Relaxed surfaces of MnZnO2 (P3m1)

Miller indices refer to the conventional cell with roughly a = 3.3 Å, c = 10.6 Å. A slab's termination, or an adsorbate's site, needn't be the most stable one. Unless it was free, the lattice is the bulk crystal's, which may come from another functional.

A (10-10) slab (16 Mn, 32 O and 16 Zn atoms), relaxed in r2SCAN+U with the first 32 atoms held:
64
Lattice="6.5456 0 0 0 10.7324 0 0 0 23.8569" pbc="T T F"
O 1.621 0.768 10.047
O 4.894 0.768 10.047
Zn 1.633 2.735 10.037
Zn 4.906 2.735 10.037
O 1.638 5.916 10.015
O 4.91 5.916 10.015
Mn 1.662 7.989 9.996
Mn 4.934 7.989 9.996
O 0.022 8.72 10.95
O 3.295 8.72 10.95
Mn 3.245 0.045 11.006
Mn 6.517 0.045 11.006
O 3.27 3.34 10.992
O 6.543 3.34 10.992
Zn 0.002 5.312 10.977
Zn 3.275 5.312 10.977
O 0.016 0.786 12.903
O 3.289 0.786 12.903
Zn 0.003 2.753 12.893
Zn 3.276 2.753 12.893
O 3.272 5.934 12.87
O 6.544 5.934 12.87
Mn 3.248 8.007 12.851
Mn 6.52 8.007 12.851
O 1.639 3.358 13.848
O 4.912 3.358 13.848
Zn 1.635 5.33 13.833
Zn 4.907 5.33 13.833
O 1.614 8.737 13.805
O 4.887 8.737 13.805
Mn 1.665 0.063 13.861
Mn 4.938 0.063 13.861
O 3.265 0.737 7.178
O 6.538 0.737 7.178
O 3.269 5.936 7.263
O 6.542 5.936 7.263
Mn 3.272 7.854 7.252
Mn 6.545 7.854 7.252
Zn 3.269 2.543 7.53
Zn 6.542 2.543 7.53
O 1.633 8.684 8.026
O 4.906 8.684 8.026
Mn 1.628 0.022 8.051
Mn 4.901 0.022 8.051
O 1.632 3.356 8.133
O 4.905 3.356 8.133
Zn 1.633 5.342 8.068
Zn 4.905 5.342 8.068
O 1.631 6.021 15.722
O 4.903 6.021 15.722
O 1.653 0.768 15.826
O 4.926 0.768 15.826
Zn 1.64 2.741 15.793
Zn 4.913 2.741 15.793
Mn 1.595 8.117 15.822
Mn 4.868 8.117 15.822
Zn 3.267 5.178 16.291
Zn 6.54 5.178 16.291
O 0.004 3.361 16.598
O 3.277 3.361 16.598
Mn 0.01 10.709 16.644
Mn 3.283 10.709 16.644
O 3.246 8.796 16.703
O 6.518 8.796 16.703

A (11-20) slab (16 Mn, 32 O and 16 Zn atoms), relaxed in r2SCAN+U:
64
Lattice="5.7111 0 0 -0.0674 10.7321 0 0 0 25.7793" pbc="T T F"
O 4.685 1.961 7.058
O 0.942 9.994 7.072
Mn 4.924 0.029 7.165
Mn 0.696 2.817 7.209
O 0.904 4.753 7.298
O 4.732 7.42 7.267
Zn 4.968 5.597 7.541
Zn 0.725 8.191 7.484
Mn 1.953 0.026 8.675
O 1.827 2.073 8.72
Mn 3.749 2.736 8.663
O 3.797 10.033 8.722
Zn 1.91 5.428 8.81
O 1.87 7.413 8.844
Zn 3.729 8.066 8.804
O 3.774 4.806 8.86
Mn 4.797 0.002 10.423
O 4.698 2.058 10.371
Mn 0.897 2.775 10.414
O 0.934 10.015 10.368
O 0.91 4.847 10.466
Zn 4.735 5.461 10.495
O 4.718 7.443 10.451
Zn 0.899 8.044 10.481
Mn 1.925 0.005 12.026
Mn 3.762 2.759 12.035
O 1.846 2.062 12.07
O 3.759 4.836 12.088
Zn 1.875 5.46 12.076
O 1.874 7.443 12.087
Zn 3.761 8.058 12.071
O 3.777 10.029 12.071
O 4.701 2.062 13.71
Mn 0.906 2.759 13.744
O 0.903 4.836 13.691
Zn 4.731 5.46 13.704
O 4.729 7.443 13.692
Zn 0.905 8.058 13.708
O 0.922 10.029 13.708
Mn 4.78 0.005 13.754
O 3.766 4.847 15.313
Zn 1.88 5.461 15.285
O 1.862 7.443 15.328
Zn 3.755 8.044 15.299
Mn 1.942 0.002 15.356
O 1.843 2.058 15.409
Mn 3.752 2.775 15.365
O 3.79 10.015 15.411
O 0.919 4.806 16.919
O 4.726 7.413 16.935
Zn 4.766 5.428 16.97
Zn 0.873 8.066 16.975
Mn 4.809 0.026 17.104
O 4.683 2.073 17.059
Mn 0.894 2.736 17.116
O 0.941 10.033 17.057
Zn 2.113 5.597 18.238
Zn 3.581 8.191 18.295
O 3.76 4.753 18.482
O 1.876 7.42 18.513
Mn 2.069 0.029 18.614
Mn 3.552 2.817 18.57
O 1.829 1.961 18.721
O 3.798 9.994 18.708

A (0001) slab (8 Mn, 16 O and 8 Zn atoms), relaxed in r2SCAN+U with the first 16 atoms held:
32
Lattice="5.7111 0 0 0 6.5456 0 0 0 23.045" pbc="T T F"
Zn 1.868 0.002 9.711
Zn 4.724 1.635 9.711
Zn 1.868 3.275 9.711
Zn 4.724 4.907 9.711
O 0.91 1.638 10.321
O 3.765 3.272 10.321
O 0.91 4.91 10.321
O 3.765 6.544 10.321
Mn 0.903 1.662 12.394
Mn 3.759 3.248 12.394
Mn 0.903 4.934 12.394
Mn 3.759 6.52 12.394
O 1.862 0.022 13.119
O 4.718 1.614 13.119
O 1.862 3.295 13.119
O 4.718 4.887 13.119
Zn 0.909 1.637 7.258
Zn 3.764 3.272 7.258
Zn 0.909 4.91 7.258
Zn 3.764 6.545 7.258
O 1.868 0.001 7.639
O 4.723 1.636 7.639
O 1.868 3.273 7.639
O 4.723 4.909 7.639
Mn 1.859 0.073 15.227
Mn 4.715 1.563 15.227
Mn 1.859 3.346 15.227
Mn 4.715 4.836 15.227
O 0.885 1.703 15.593
O 3.74 3.207 15.593
O 0.885 4.975 15.593
O 3.74 6.479 15.593
